Relaxed structures from a DFT study of SiI4 adsorbed on Ru(0001), with a quarter layer of O in hcp hollows (2×2)

They can include metastable forms and reference structures, such as a clean host or a free molecule. Learned potentials proposed many of the starting structures, and made any amorphous part.

A slab (I4O4Ru64Si), relaxed in r2SCAN+rVV10 with the first 32 atoms held:
73
Lattice="10.788 0 0 -5.394 9.3427 0 0 0 28" pbc="T T F"
Ru 0 1.557 5
Ru 2.697 1.557 5
Ru 5.394 1.557 5
Ru 8.091 1.557 5
Ru -1.349 3.893 5
Ru 1.349 3.893 5
Ru 4.045 3.893 5
Ru 6.743 3.893 5
Ru -2.697 6.229 5
Ru 0 6.229 5
Ru 2.697 6.229 5
Ru 5.394 6.229 5
Ru -4.045 8.564 5
Ru -1.349 8.564 5
Ru 1.349 8.564 5
Ru 4.045 8.564 5
Ru 1.349 0.779 7.126
Ru 4.045 0.779 7.126
Ru 6.743 0.779 7.126
Ru 9.44 0.779 7.126
Ru 0 3.114 7.126
Ru 2.697 3.114 7.126
Ru 5.394 3.114 7.126
Ru 8.091 3.114 7.126
Ru -1.349 5.45 7.126
Ru 1.349 5.45 7.126
Ru 4.045 5.45 7.126
Ru 6.743 5.45 7.126
Ru -2.697 7.786 7.126
Ru 0 7.786 7.126
Ru 2.697 7.786 7.126
Ru 5.394 7.786 7.126
Ru 8.095 1.535 9.249
Ru 0.007 1.559 9.237
Ru 5.387 1.569 9.223
Ru -1.323 3.879 9.246
Ru 6.733 3.897 9.233
Ru -2.689 6.219 9.244
Ru 0.024 6.219 9.231
Ru 2.697 6.217 9.238
Ru 5.391 6.214 9.245
Ru -4.037 8.57 9.237
Ru -1.353 8.581 9.246
Ru 2.711 1.541 9.27
Ru 1.322 3.904 9.278
Ru 4.058 3.913 9.271
Ru 1.348 8.573 9.268
Ru 4.029 8.569 9.262
Ru 1.387 0.729 11.308
Ru 6.82 0.738 11.335
Ru 9.342 0.701 11.332
Ru 2.705 3.113 11.298
Ru 8.072 3.1 11.271
Ru 5.395 3.189 11.307
Ru -1.325 5.423 11.308
Ru 6.732 5.431 11.313
Ru -2.689 7.814 11.276
Ru -0.041 7.766 11.298
Ru 5.42 7.775 11.281
Ru 2.68 7.905 11.321
Ru 3.98 0.756 11.402
Ru 0.005 3.152 11.432
Ru 1.271 5.424 11.385
Ru 4.132 5.416 11.388
O 2.665 6.346 12.445
O -0.06 1.408 12.488
O 5.47 1.636 12.475
Si -1.985 4.535 13.331
O 8.073 3.115 13.354
I 5.634 6.348 13.607
I -1.426 8.442 13.577
I 1.585 3.731 13.66
I -1.659 5.216 15.69

A slab (I4O4Ru64Si), relaxed in rev-vdW-DF2 with the first 32 atoms held:
73
Lattice="10.8452 0 0 -5.4226 9.3922 0 0 0 28.1484" pbc="T T F"
Ru 0 1.565 5.027
Ru 2.711 1.565 5.027
Ru 5.423 1.565 5.027
Ru 8.134 1.565 5.027
Ru -1.356 3.914 5.027
Ru 1.356 3.914 5.027
Ru 4.066 3.914 5.027
Ru 6.779 3.914 5.027
Ru -2.711 6.262 5.027
Ru 0 6.262 5.027
Ru 2.711 6.262 5.027
Ru 5.423 6.262 5.027
Ru -4.066 8.609 5.027
Ru -1.356 8.609 5.027
Ru 1.356 8.609 5.027
Ru 4.066 8.609 5.027
Ru 1.356 0.783 7.164
Ru 4.066 0.783 7.164
Ru 6.779 0.783 7.164
Ru 9.49 0.783 7.164
Ru 0 3.131 7.164
Ru 2.711 3.131 7.164
Ru 5.423 3.131 7.164
Ru 8.134 3.131 7.164
Ru -1.356 5.479 7.164
Ru 1.356 5.479 7.164
Ru 4.066 5.479 7.164
Ru 6.779 5.479 7.164
Ru -2.711 7.827 7.164
Ru 0 7.827 7.164
Ru 2.711 7.827 7.164
Ru 5.423 7.827 7.164
Ru 2.713 1.542 9.34
Ru 8.137 1.542 9.319
Ru 0.007 1.562 9.264
Ru 5.427 1.561 9.265
Ru -1.334 3.922 9.319
Ru 1.337 3.914 9.302
Ru 4.09 3.912 9.304
Ru 6.762 3.923 9.314
Ru -0.006 6.24 9.304
Ru 5.436 6.242 9.304
Ru -2.706 6.261 9.265
Ru 2.717 6.259 9.263
Ru -4.046 8.62 9.34
Ru -1.373 8.62 9.337
Ru 1.371 8.626 9.305
Ru 4.057 8.626 9.302
Ru 8.135 3.131 11.336
Ru 1.437 0.736 11.434
Ru 3.996 0.74 11.43
Ru 6.866 0.748 11.412
Ru 9.41 0.753 11.409
Ru -0.014 3.214 11.409
Ru 2.713 3.166 11.391
Ru 5.435 3.216 11.407
Ru -1.281 5.42 11.412
Ru 1.28 5.433 11.353
Ru 4.153 5.429 11.357
Ru 6.711 5.426 11.407
Ru 0.031 7.809 11.39
Ru 5.394 7.809 11.391
Ru -2.71 7.91 11.43
Ru 2.713 7.916 11.353
O 5.447 1.575 12.55
O -2.707 6.236 12.549
O -0.011 1.572 12.551
O 2.717 6.258 12.669
I 2.714 3.539 14.114
I 0.361 7.619 14.112
I 5.07 7.621 14.114
Si 2.716 6.259 14.383
I 2.716 6.259 16.933

A slab (I4O4Ru64Si), relaxed in vdW-DF2 with the first 32 atoms held:
73
Lattice="11.1785 0 0 -5.5893 9.6809 0 0 0 29.0136" pbc="T T F"
Ru 0 1.613 5.181
Ru 2.795 1.613 5.181
Ru 5.589 1.613 5.181
Ru 8.384 1.613 5.181
Ru -1.398 4.034 5.181
Ru 1.398 4.034 5.181
Ru 4.191 4.034 5.181
Ru 6.987 4.034 5.181
Ru -2.795 6.455 5.181
Ru 0 6.455 5.181
Ru 2.795 6.455 5.181
Ru 5.589 6.455 5.181
Ru -4.191 8.874 5.181
Ru -1.398 8.874 5.181
Ru 1.398 8.874 5.181
Ru 4.191 8.874 5.181
Ru 1.398 0.807 7.384
Ru 4.191 0.807 7.384
Ru 6.987 0.807 7.384
Ru 9.782 0.807 7.384
Ru 0 3.227 7.384
Ru 2.795 3.227 7.384
Ru 5.589 3.227 7.384
Ru 8.384 3.227 7.384
Ru -1.398 5.647 7.384
Ru 1.398 5.647 7.384
Ru 4.191 5.647 7.384
Ru 6.987 5.647 7.384
Ru -2.795 8.068 7.384
Ru 0 8.068 7.384
Ru 2.795 8.068 7.384
Ru 5.589 8.068 7.384
Ru 0.006 1.61 9.537
Ru 5.593 1.61 9.538
Ru -2.789 6.452 9.538
Ru 2.8 6.451 9.548
Ru 2.796 1.592 9.632
Ru 8.387 1.586 9.608
Ru -1.372 4.045 9.608
Ru 1.378 4.035 9.592
Ru 4.215 4.033 9.595
Ru 6.966 4.046 9.602
Ru -0.006 6.433 9.595
Ru 5.601 6.434 9.595
Ru -4.172 8.884 9.632
Ru -1.414 8.884 9.627
Ru 1.413 8.89 9.595
Ru 4.182 8.891 9.592
Ru 8.384 3.227 11.676
Ru 2.796 3.262 11.739
Ru 1.311 5.595 11.704
Ru 4.289 5.591 11.709
Ru 5.56 8.049 11.739
Ru 0.03 8.05 11.738
Ru 2.797 8.168 11.704
Ru 1.493 0.752 11.783
Ru 4.108 0.756 11.777
Ru 7.092 0.762 11.763
Ru 9.687 0.768 11.759
Ru -0.013 3.329 11.759
Ru 5.602 3.331 11.758
Ru -1.305 5.579 11.762
Ru 6.903 5.585 11.758
Ru -2.793 8.166 11.777
O -0.014 1.622 12.879
O 5.619 1.625 12.876
O -2.789 6.423 12.876
O 2.801 6.451 13.095
I 2.8 3.583 14.592
I 0.317 7.885 14.591
I 5.284 7.885 14.592
Si 2.8 6.451 14.821
I 2.8 6.451 17.489

A slab (I4O4Ru64Si), relaxed in rev-vdW-DF2 with the first 32 atoms held:
73
Lattice="10.8452 0 0 -5.4226 9.3922 0 0 0 28.1484" pbc="T T F"
Ru 0 1.565 5.027
Ru 2.711 1.565 5.027
Ru 5.423 1.565 5.027
Ru 8.134 1.565 5.027
Ru -1.356 3.914 5.027
Ru 1.356 3.914 5.027
Ru 4.066 3.914 5.027
Ru 6.779 3.914 5.027
Ru -2.711 6.262 5.027
Ru 0 6.262 5.027
Ru 2.711 6.262 5.027
Ru 5.423 6.262 5.027
Ru -4.066 8.609 5.027
Ru -1.356 8.609 5.027
Ru 1.356 8.609 5.027
Ru 4.066 8.609 5.027
Ru 1.356 0.783 7.164
Ru 4.066 0.783 7.164
Ru 6.779 0.783 7.164
Ru 9.49 0.783 7.164
Ru 0 3.131 7.164
Ru 2.711 3.131 7.164
Ru 5.423 3.131 7.164
Ru 8.134 3.131 7.164
Ru -1.356 5.479 7.164
Ru 1.356 5.479 7.164
Ru 4.066 5.479 7.164
Ru 6.779 5.479 7.164
Ru -2.711 7.827 7.164
Ru 0 7.827 7.164
Ru 2.711 7.827 7.164
Ru 5.423 7.827 7.164
Ru 8.137 1.545 9.299
Ru 0.008 1.567 9.284
Ru 2.724 1.55 9.318
Ru 5.416 1.576 9.271
Ru -1.332 3.899 9.294
Ru 1.331 3.923 9.325
Ru 4.079 3.933 9.319
Ru 6.769 3.916 9.283
Ru 5.42 6.248 9.293
Ru -2.704 6.253 9.292
Ru 0.024 6.253 9.28
Ru 2.712 6.251 9.287
Ru -4.059 8.617 9.286
Ru -1.36 8.626 9.294
Ru 1.356 8.619 9.316
Ru 4.051 8.615 9.31
Ru 8.116 3.118 11.337
Ru 5.448 7.818 11.343
Ru -2.706 7.854 11.338
Ru 1.394 0.734 11.369
Ru 6.855 0.744 11.396
Ru 9.396 0.708 11.392
Ru 2.72 3.129 11.36
Ru 5.421 3.202 11.368
Ru 4.153 5.443 11.445
Ru -1.332 5.455 11.364
Ru 1.281 5.456 11.443
Ru 6.769 5.461 11.372
Ru -0.038 7.808 11.359
Ru 2.695 7.945 11.383
Ru 4.003 0.763 11.46
Ru 0.003 3.168 11.484
O 5.501 1.642 12.548
O 2.684 6.379 12.517
O -0.057 1.42 12.558
O 8.125 3.144 13.428
Si -1.988 4.578 13.409
I -1.425 8.476 13.64
I 1.58 3.763 13.721
I 5.671 6.393 13.67
I -1.673 5.268 15.791

A slab (I4O4Ru64Si), relaxed in vdW-DF2 with the first 32 atoms held:
73
Lattice="11.1785 0 0 -5.5893 9.6809 0 0 0 29.0136" pbc="T T F"
Ru 0 1.613 5.181
Ru 2.795 1.613 5.181
Ru 5.589 1.613 5.181
Ru 8.384 1.613 5.181
Ru -1.398 4.034 5.181
Ru 1.398 4.034 5.181
Ru 4.191 4.034 5.181
Ru 6.987 4.034 5.181
Ru -2.795 6.455 5.181
Ru 0 6.455 5.181
Ru 2.795 6.455 5.181
Ru 5.589 6.455 5.181
Ru -4.191 8.874 5.181
Ru -1.398 8.874 5.181
Ru 1.398 8.874 5.181
Ru 4.191 8.874 5.181
Ru 1.398 0.807 7.384
Ru 4.191 0.807 7.384
Ru 6.987 0.807 7.384
Ru 9.782 0.807 7.384
Ru 0 3.227 7.384
Ru 2.795 3.227 7.384
Ru 5.589 3.227 7.384
Ru 8.384 3.227 7.384
Ru -1.398 5.647 7.384
Ru 1.398 5.647 7.384
Ru 4.191 5.647 7.384
Ru 6.987 5.647 7.384
Ru -2.795 8.068 7.384
Ru 0 8.068 7.384
Ru 2.795 8.068 7.384
Ru 5.589 8.068 7.384
Ru 0.017 1.612 9.54
Ru 0.018 6.441 9.54
Ru 2.806 1.603 9.613
Ru 5.584 1.621 9.558
Ru 8.395 1.597 9.604
Ru -1.368 4.03 9.596
Ru 1.372 4.046 9.592
Ru 4.2 4.048 9.616
Ru 6.976 4.03 9.574
Ru -2.786 6.449 9.575
Ru 2.806 6.446 9.559
Ru 5.577 6.444 9.584
Ru -4.184 8.888 9.583
Ru -1.398 8.891 9.581
Ru 1.414 8.881 9.611
Ru 4.181 8.881 9.613
Ru 1.452 0.766 11.738
Ru 2.785 3.229 11.73
Ru 8.364 3.237 11.695
Ru 5.6 3.327 11.729
Ru -1.37 5.633 11.713
Ru 1.296 5.613 11.73
Ru 6.959 5.641 11.683
Ru -0.037 8.037 11.693
Ru 5.626 8.05 11.698
Ru -2.781 8.1 11.682
Ru 7.103 0.748 11.75
Ru 9.698 0.734 11.765
Ru 4.116 0.757 11.799
Ru 0.012 3.295 11.821
Ru 4.272 5.609 11.796
Ru 2.78 8.177 11.752
O 5.697 1.659 12.842
O -0.009 1.525 12.923
O 2.702 6.494 12.866
O 8.525 3.318 13.803
Si -1.382 4.337 13.758
I 5.933 6.627 14.145
I -1.391 8.604 14.127
I 2.966 3.211 14.447
I -0.628 4.892 16.095

A slab (O4Ru64), relaxed in r2SCAN+rVV10 with the first 32 atoms held:
68
Lattice="10.788 0 0 -5.394 9.3427 0 0 0 24" pbc="T T F"
Ru 0 1.557 5
Ru 2.697 1.557 5
Ru 5.394 1.557 5
Ru 8.091 1.557 5
Ru -1.349 3.893 5
Ru 1.349 3.893 5
Ru 4.045 3.893 5
Ru 6.743 3.893 5
Ru -2.697 6.229 5
Ru 0 6.229 5
Ru 2.697 6.229 5
Ru 5.394 6.229 5
Ru -4.045 8.564 5
Ru -1.349 8.564 5
Ru 1.349 8.564 5
Ru 4.045 8.564 5
Ru 1.349 0.779 7.126
Ru 4.045 0.779 7.126
Ru 6.743 0.779 7.126
Ru 9.44 0.779 7.126
Ru 0 3.114 7.126
Ru 2.697 3.114 7.126
Ru 5.394 3.114 7.126
Ru 8.091 3.114 7.126
Ru -1.349 5.45 7.126
Ru 1.349 5.45 7.126
Ru 4.045 5.45 7.126
Ru 6.743 5.45 7.126
Ru -2.697 7.786 7.126
Ru 0 7.786 7.126
Ru 2.697 7.786 7.126
Ru 5.394 7.786 7.126
Ru 0.005 1.557 9.215
Ru 5.403 1.554 9.216
Ru -1.323 3.896 9.248
Ru 6.722 3.899 9.248
Ru 0.016 6.215 9.239
Ru 2.702 6.215 9.215
Ru 5.386 6.216 9.24
Ru 2.701 1.532 9.271
Ru 8.092 1.533 9.265
Ru 1.323 3.916 9.271
Ru 4.075 3.912 9.276
Ru -2.691 6.224 9.252
Ru -4.033 8.568 9.259
Ru -1.357 8.571 9.257
Ru 1.364 8.575 9.278
Ru 4.034 8.577 9.273
Ru 2.696 3.123 11.27
Ru 8.097 3.203 11.306
Ru -2.699 7.842 11.3
Ru -0.047 7.755 11.272
Ru 5.444 7.755 11.271
Ru 1.434 0.723 11.357
Ru 3.968 0.729 11.354
Ru 6.823 0.732 11.368
Ru 9.364 0.738 11.363
Ru 0.029 3.169 11.355
Ru 5.361 3.163 11.358
Ru -1.334 5.409 11.383
Ru 1.245 5.395 11.362
Ru 4.158 5.39 11.363
Ru 6.741 5.42 11.386
Ru 2.7 7.871 11.357
O 0.017 1.536 12.491
O 5.391 1.529 12.495
O 2.703 6.214 12.453
O -2.698 4.685 12.697
